Relaxed structures from a DFT study of one Ru atom on free-standing pristine monolayer 1H-WSe2

They can include metastable forms and reference structures, such as a clean host or a free molecule. Learned potentials proposed many of the starting structures, and made any amorphous part.

A slab (RuSe54W27), relaxed in r2SCAN+rVV10:
82
Lattice="14.8463 8.5715 0 -14.8463 8.5715 0 0 0 17" pbc="T T F"
Se 1.645 0.95 6.235
Se -3.298 3.794 6.229
Se -0.004 3.794 6.229
Se 3.3 3.804 6.213
Se 6.607 3.815 6.211
Se -8.252 6.666 6.202
Se -4.948 6.665 6.202
Se -1.651 6.656 6.211
Se 1.647 6.665 6.202
Se 4.95 6.666 6.202
Se 8.262 6.672 6.229
Se -9.903 9.528 6.213
Se -6.599 9.526 6.202
Se -3.294 9.525 6.212
Se -0.007 9.525 6.213
Se 3.298 9.526 6.202
Se 6.602 9.528 6.213
Se 9.9 9.522 6.235
Se -4.938 12.391 6.228
Se -1.651 12.385 6.235
Se 1.637 12.391 6.229
Se 4.938 12.387 6.211
Se 8.245 12.375 6.213
Se 3.283 15.244 6.229
Se 11.587 6.691 6.324
Se 13.196 9.477 6.324
Se -0.042 15.262 6.324
W 0.033 1.908 7.92
W 3.3 1.906 7.892
W -8.252 4.764 7.873
W -4.956 4.769 7.875
W -1.651 4.761 7.89
W 1.655 4.769 7.875
W 4.951 4.764 7.873
W 8.248 4.762 7.89
W -13.178 7.647 7.92
W -9.889 7.621 7.875
W -6.6 7.619 7.866
W -3.3 7.616 7.872
W -0.001 7.615 7.872
W 3.298 7.619 7.866
W 6.588 7.621 7.876
W 9.876 7.647 7.92
W -8.246 10.478 7.872
W -4.953 10.467 7.875
W -1.651 10.474 7.892
W 1.652 10.467 7.875
W 4.945 10.478 7.873
W 8.245 10.478 7.892
W 11.512 10.48 7.92
W -3.286 13.302 7.92
W -0.015 13.302 7.92
W 3.297 13.334 7.89
W 13.196 7.619 8.039
Se -6.607 3.82 9.544
Se 3.306 3.82 9.544
Se 6.593 3.807 9.544
Se -8.241 6.668 9.537
Se -4.955 6.673 9.537
Se -1.651 6.672 9.544
Se 1.653 6.673 9.538
Se 4.94 6.668 9.538
Se -9.886 9.525 9.544
Se -6.603 9.517 9.537
Se -3.306 9.512 9.544
Se 0.004 9.512 9.544
Se 3.301 9.516 9.537
Se 6.584 9.525 9.544
Se 4.952 12.378 9.544
Se 1.671 0.965 9.591
Se -3.32 3.841 9.557
Se 0.018 3.841 9.558
Se -11.512 6.668 9.558
Se 8.211 6.668 9.558
Se 9.874 9.537 9.591
Se -4.967 12.349 9.557
Se 1.666 12.349 9.557
Se -1.651 12.355 9.591
Se -1.651 1.131 9.679
Se 11.392 6.577 9.68
Se 0.153 15.149 9.679
Ru 13.196 7.619 10.798

A slab (RuSe54W27), relaxed in r2SCAN+rVV10:
82
Lattice="14.8463 8.5715 0 -14.8463 8.5715 0 0 0 17" pbc="T T F"
Se -1.667 0.962 5.957
Se 1.665 0.961 5.957
Se -6.597 3.808 6.004
Se -3.306 3.811 5.996
Se -0.001 3.841 5.963
Se 3.304 3.811 5.996
Se 6.595 3.808 6.004
Se -11.522 6.651 5.964
Se -8.242 6.665 6.001
Se -4.949 6.668 6.006
Se -1.653 6.674 6.001
Se 1.651 6.674 6.001
Se 4.947 6.667 6.005
Se 8.24 6.665 6.001
Se 11.519 6.651 5.963
Se -9.895 9.528 5.996
Se -6.599 9.523 6.006
Se -3.301 9.524 6.006
Se -0.001 9.527 6.004
Se 3.299 9.524 6.006
Se 6.597 9.523 6.006
Se 9.892 9.528 5.996
Se -4.955 12.376 6.001
Se -1.649 12.376 5.997
Se 1.647 12.376 5.997
Se 4.953 12.376 6.001
Se -0.001 15.219 5.958
W -0.001 1.921 7.598
W -13.184 7.611 7.599
W 13.181 7.611 7.598
W -3.299 1.904 7.66
W 3.297 1.904 7.659
W -8.247 4.761 7.668
W -4.948 4.762 7.67
W -1.646 4.76 7.656
W 1.644 4.76 7.656
W 4.946 4.762 7.669
W 8.245 4.761 7.668
W -9.903 7.616 7.656
W -6.599 7.619 7.672
W -3.301 7.62 7.672
W -0.001 7.621 7.668
W 3.298 7.62 7.671
W 6.596 7.619 7.671
W 9.901 7.616 7.656
W -8.25 10.475 7.67
W -4.95 10.476 7.671
W -1.652 10.478 7.67
W 1.65 10.478 7.67
W 4.948 10.475 7.672
W 8.248 10.474 7.67
W -3.301 13.339 7.656
W -0.001 13.335 7.66
W 3.298 13.338 7.656
Se -1.585 0.915 9.3
Se 1.584 0.915 9.3
Se -6.598 3.808 9.336
Se -3.291 3.803 9.327
Se -0.001 3.788 9.311
Se 3.289 3.803 9.327
Se 6.595 3.808 9.335
Se -11.566 6.677 9.311
Se -8.256 6.668 9.331
Se -4.949 6.665 9.338
Se -1.648 6.66 9.331
Se 1.646 6.66 9.331
Se 4.947 6.665 9.338
Se 8.254 6.668 9.331
Se 11.564 6.677 9.311
Se -9.909 9.519 9.327
Se -6.601 9.524 9.338
Se -3.299 9.526 9.338
Se -0.001 9.526 9.336
Se 3.297 9.525 9.338
Se 6.599 9.524 9.338
Se 9.906 9.519 9.327
Se -4.945 12.387 9.331
Se -1.65 12.392 9.327
Se 1.648 12.392 9.328
Se 4.943 12.386 9.331
Se -0.001 15.313 9.301
Ru -0.005 0.005 11.043

A slab (RuSe54W27), relaxed in r2SCAN+rVV10:
82
Lattice="14.8463 8.5715 0 -14.8463 8.5715 0 0 0 17" pbc="T T F"
Se -6.575 3.802 6.213
Se -3.277 3.796 6.235
Se 3.315 3.796 6.235
Se -4.931 6.649 6.213
Se -1.628 6.64 6.229
Se 1.666 6.64 6.229
Se 4.969 6.649 6.213
Se -11.54 6.665 6.229
Se -8.239 6.661 6.211
Se 8.277 6.661 6.211
Se -9.893 9.518 6.229
Se -6.582 9.511 6.202
Se -3.278 9.511 6.202
Se 0.019 9.501 6.211
Se 3.316 9.511 6.202
Se 6.62 9.511 6.202
Se 9.931 9.518 6.229
Se -8.233 12.374 6.213
Se -4.93 12.372 6.202
Se -1.625 12.371 6.213
Se 1.663 12.371 6.213
Se 4.968 12.372 6.202
Se -3.268 15.237 6.229
Se 0.019 15.231 6.235
Se -1.59 0.964 6.324
Se 1.628 0.964 6.324
Se 0.019 3.751 6.324
W -3.301 1.921 7.92
W -8.232 4.752 7.873
W -4.932 4.752 7.892
W -1.665 4.754 7.92
W 1.703 4.754 7.92
W 4.97 4.752 7.892
W -9.879 7.608 7.89
W -6.583 7.609 7.873
W -3.286 7.615 7.876
W 0.019 7.606 7.89
W 3.324 7.615 7.876
W 6.621 7.609 7.873
W 9.917 7.608 7.89
W -11.508 10.492 7.92
W -8.22 10.467 7.876
W -4.93 10.465 7.866
W -1.631 10.461 7.873
W 1.669 10.461 7.873
W 4.968 10.465 7.866
W 8.258 10.467 7.876
W -6.576 13.324 7.873
W -3.283 13.313 7.876
W 0.019 13.319 7.892
W 3.321 13.313 7.876
W -1.617 16.148 7.92
W 1.655 16.147 7.92
W 0.019 1.893 8.038
Se -8.224 6.652 9.544
Se -4.937 6.666 9.544
Se 4.975 6.666 9.544
Se 8.262 6.652 9.544
Se -6.571 9.513 9.538
Se -3.285 9.519 9.538
Se 0.019 9.517 9.544
Se 3.323 9.519 9.538
Se 6.609 9.513 9.538
Se -8.216 12.371 9.544
Se -4.933 12.362 9.538
Se -1.636 12.358 9.544
Se 1.674 12.357 9.544
Se 4.971 12.362 9.538
Se 8.254 12.371 9.544
Se -3.303 3.811 9.591
Se 3.341 3.811 9.591
Se -1.65 6.686 9.558
Se 1.688 6.686 9.558
Se -9.842 9.514 9.558
Se 9.88 9.514 9.558
Se -3.297 15.195 9.558
Se 0.019 15.201 9.591
Se 3.335 15.195 9.558
Se 0.019 3.976 9.679
Se -13.023 9.423 9.679
Se 13.061 9.423 9.679
Ru 0.019 1.893 10.798

A slab (RuSe54W27, net moment 2 μB), relaxed in r2SCAN+rVV10:
82
Lattice="14.8463 8.5715 0 -14.8463 8.5715 0 0 0 17" pbc="T T F"
Se -12.997 9.408 6.504
Se 3.28 3.844 6.747
Se 4.957 6.671 6.719
Se 8.246 6.671 6.742
Se -9.856 9.517 6.724
Se -6.585 9.484 6.735
Se -0.005 9.522 6.742
Se 3.309 9.55 6.71
Se -8.25 12.367 6.712
Se -4.967 12.358 6.71
Se -1.65 12.371 6.719
Se 1.66 12.388 6.712
Se 4.99 12.388 6.735
Se -0.04 15.237 6.747
Se 3.326 15.205 6.724
Se -6.534 3.81 6.827
Se -8.212 6.645 6.757
Se -4.917 6.609 6.827
Se -1.657 6.645 6.835
Se 1.64 6.7 6.777
Se 11.513 6.657 6.776
Se -3.301 9.498 6.757
Se 6.619 9.537 6.757
Se 9.912 9.54 6.835
Se -0.006 3.888 6.884
Se 13.125 9.489 6.884
Se -3.205 3.755 7.054
W 0.249 1.761 8.184
W -8.236 4.756 8.44
W 4.962 4.759 8.387
W -13.187 7.615 8.362
W -9.881 7.609 8.391
W -6.588 7.61 8.44
W 6.587 7.613 8.403
W 3.328 7.665 8.387
W -11.539 10.469 8.362
W -8.226 10.47 8.39
W -4.963 10.47 8.396
W -1.65 10.488 8.403
W 1.657 10.497 8.385
W 4.947 10.49 8.396
W -6.613 13.315 8.385
W -3.325 13.284 8.386
W 0.008 13.322 8.387
W 3.315 13.317 8.39
W 1.697 4.849 8.486
W -3.301 7.642 8.477
W 9.847 7.604 8.458
W -0.013 7.669 8.459
W 8.227 10.465 8.477
W -1.701 16.105 8.486
W -4.947 4.76 8.555
W -1.582 4.938 8.693
W 11.428 10.329 8.693
Ru -0.948 2.451 9.874
Se -9.89 9.525 10.041
Se 3.302 15.23 10.041
Se 3.344 3.795 10.063
Se 8.194 6.617 10.081
Se -8.259 6.672 10.091
Se 4.948 6.662 10.059
Se 1.724 6.813 10.095
Se -13.168 9.506 10.054
Se -6.602 9.53 10.078
Se 6.539 9.505 10.087
Se -3.313 9.584 10.088
Se 0.015 9.595 10.081
Se 3.304 9.56 10.058
Se -8.25 12.368 10.057
Se -4.978 12.358 10.058
Se -1.646 12.383 10.059
Se 1.659 12.388 10.057
Se 4.941 12.38 10.078
Se -3.39 15.1 10.095
Se 0.034 15.205 10.063
Se -4.964 6.705 10.159
Se -1.67 6.88 10.234
Se 9.702 9.434 10.234
Se 8.206 12.374 10.159
Se -3.32 3.821 10.287
Se 0.164 4.413 10.496
Se 12.756 9.08 10.495

A slab (RuSe54W27, net moment 2 μB), relaxed in r2SCAN+rVV10:
82
Lattice="14.8463 8.5715 0 -14.8463 8.5715 0 0 0 17" pbc="T T F"
Se -9.682 9.391 6.725
Se -0.045 4.037 6.777
Se -8.184 6.589 6.826
Se -4.938 6.649 6.825
Se 4.883 6.628 6.834
Se 8.166 6.614 6.832
Se 11.478 6.657 6.845
Se -1.691 6.785 6.795
Se 1.619 6.839 6.751
Se -12.997 9.408 6.786
Se 9.709 9.438 6.762
Se -6.538 9.495 6.83
Se 6.518 9.484 6.83
Se 13.009 9.477 6.815
Se -3.307 9.564 6.828
Se -0.031 9.6 6.829
Se 3.271 9.561 6.83
Se -8.287 12.339 6.835
Se 8.233 12.334 6.828
Se -4.982 12.382 6.822
Se -1.677 12.423 6.832
Se 1.634 12.411 6.835
Se 4.947 12.36 6.82
Se 3.361 15.193 6.841
Se -0.009 15.263 6.832
Se 3.212 3.716 6.917
Se -3.346 3.763 6.894
Ru -1.019 2.408 8.499
W 1.293 2.542 8.5
W 4.912 4.723 8.5
W -4.992 4.753 8.5
W -1.682 4.964 8.5
W 1.598 5.099 8.5
W -9.786 7.564 8.5
W -6.563 7.585 8.5
W 6.522 7.579 8.5
W 9.783 7.598 8.5
W -3.321 7.662 8.5
W -0.031 7.704 8.5
W 3.26 7.659 8.5
W -11.188 10.169 8.5
W 11.262 10.282 8.5
W -8.191 10.416 8.5
W 8.17 10.42 8.5
W -4.94 10.493 8.5
W -1.674 10.528 8.5
W 1.626 10.515 8.5
W 4.913 10.478 8.5
W -6.644 13.29 8.5
W -3.351 13.332 8.5
W 3.322 13.309 8.5
W 6.604 13.274 8.5
W -0.021 13.369 8.5
W 1.684 16.109 8.5
W -1.686 16.162 8.5
Se 3.211 3.716 10.083
Se -3.346 3.763 10.106
Se -0.045 4.037 10.222
Se -8.184 6.589 10.174
Se -4.938 6.649 10.175
Se 4.883 6.628 10.166
Se 8.166 6.614 10.168
Se 11.478 6.658 10.155
Se -1.691 6.785 10.205
Se 1.619 6.839 10.249
Se -12.997 9.408 10.214
Se 9.709 9.438 10.238
Se -6.538 9.495 10.17
Se 6.519 9.484 10.17
Se 13.01 9.477 10.184
Se -3.307 9.564 10.172
Se -0.031 9.6 10.171
Se 3.271 9.561 10.17
Se -8.287 12.339 10.165
Se 8.233 12.334 10.172
Se -4.982 12.382 10.178
Se -1.677 12.423 10.167
Se 1.634 12.411 10.165
Se 4.947 12.36 10.18
Se 3.361 15.193 10.159
Se -0.009 15.263 10.168
Se -9.682 9.391 10.275

A slab (RuSe54W27), relaxed in r2SCAN+rVV10:
82
Lattice="14.8463 8.5715 0 -14.8463 8.5715 0 0 0 17" pbc="T T F"
Se -12.593 9.354 6.505
Se 12.59 9.354 6.505
Se -0.001 15.203 6.714
Se -1.677 12.339 6.842
Se 1.675 12.339 6.842
Se -3.476 15.104 6.767
Se 3.474 15.104 6.767
Se -3.311 3.846 6.937
Se -0.001 3.835 6.947
Se 3.309 3.846 6.937
Se -8.179 6.635 6.92
Se 8.177 6.635 6.92
Se -4.939 6.662 6.945
Se 4.936 6.662 6.945
Se -9.733 9.505 6.906
Se -6.565 9.5 6.943
Se -3.304 9.508 6.923
Se -0.001 9.502 6.911
Se 3.302 9.508 6.923
Se 6.563 9.5 6.943
Se 9.731 9.505 6.906
Se -4.996 12.329 6.914
Se 4.993 12.329 6.914
Se -8.253 12.373 6.943
Se 8.251 12.373 6.942
Se -1.656 6.664 6.96
Se 1.653 6.664 6.96
Ru -0.001 0.798 7.126
W -13.011 7.579 8.307
W 13.009 7.579 8.307
W -0.001 13.326 8.446
W -9.861 7.573 8.543
W 9.859 7.573 8.542
W -11.449 10.464 8.514
W 11.446 10.465 8.514
W -3.32 13.311 8.524
W 3.317 13.311 8.525
W -4.955 4.765 8.614
W -1.649 4.764 8.638
W 1.647 4.764 8.638
W 4.952 4.765 8.615
W -6.577 7.606 8.617
W -3.306 7.631 8.611
W -0.001 7.628 8.61
W 3.304 7.631 8.611
W 6.575 7.606 8.617
W -8.194 10.469 8.615
W -4.938 10.457 8.605
W -1.649 10.48 8.562
W 1.647 10.48 8.562
W 4.936 10.457 8.605
W 8.192 10.469 8.615
W -6.61 13.317 8.599
W 6.608 13.317 8.599
W -0.001 2.181 8.815
Se -0.001 15.337 9.946
Se -13.133 9.469 10.115
Se 13.13 9.47 10.115
Se -9.874 9.49 10.224
Se 9.872 9.489 10.224
Se -0.001 9.556 10.244
Se -4.927 12.383 10.244
Se -1.618 12.427 10.175
Se 1.616 12.427 10.175
Se 4.925 12.383 10.244
Se -3.279 15.233 10.166
Se 3.276 15.233 10.166
Se -3.32 3.766 10.254
Se 3.318 3.766 10.254
Se -8.252 6.654 10.26
Se -4.938 6.662 10.29
Se -1.666 6.697 10.277
Se 1.663 6.697 10.277
Se 4.936 6.662 10.29
Se 8.25 6.654 10.26
Se -6.571 9.51 10.292
Se -3.273 9.546 10.267
Se 3.271 9.546 10.267
Se 6.569 9.51 10.292
Se -8.241 12.376 10.283
Se 8.239 12.376 10.283
Se -0.002 4.029 10.495
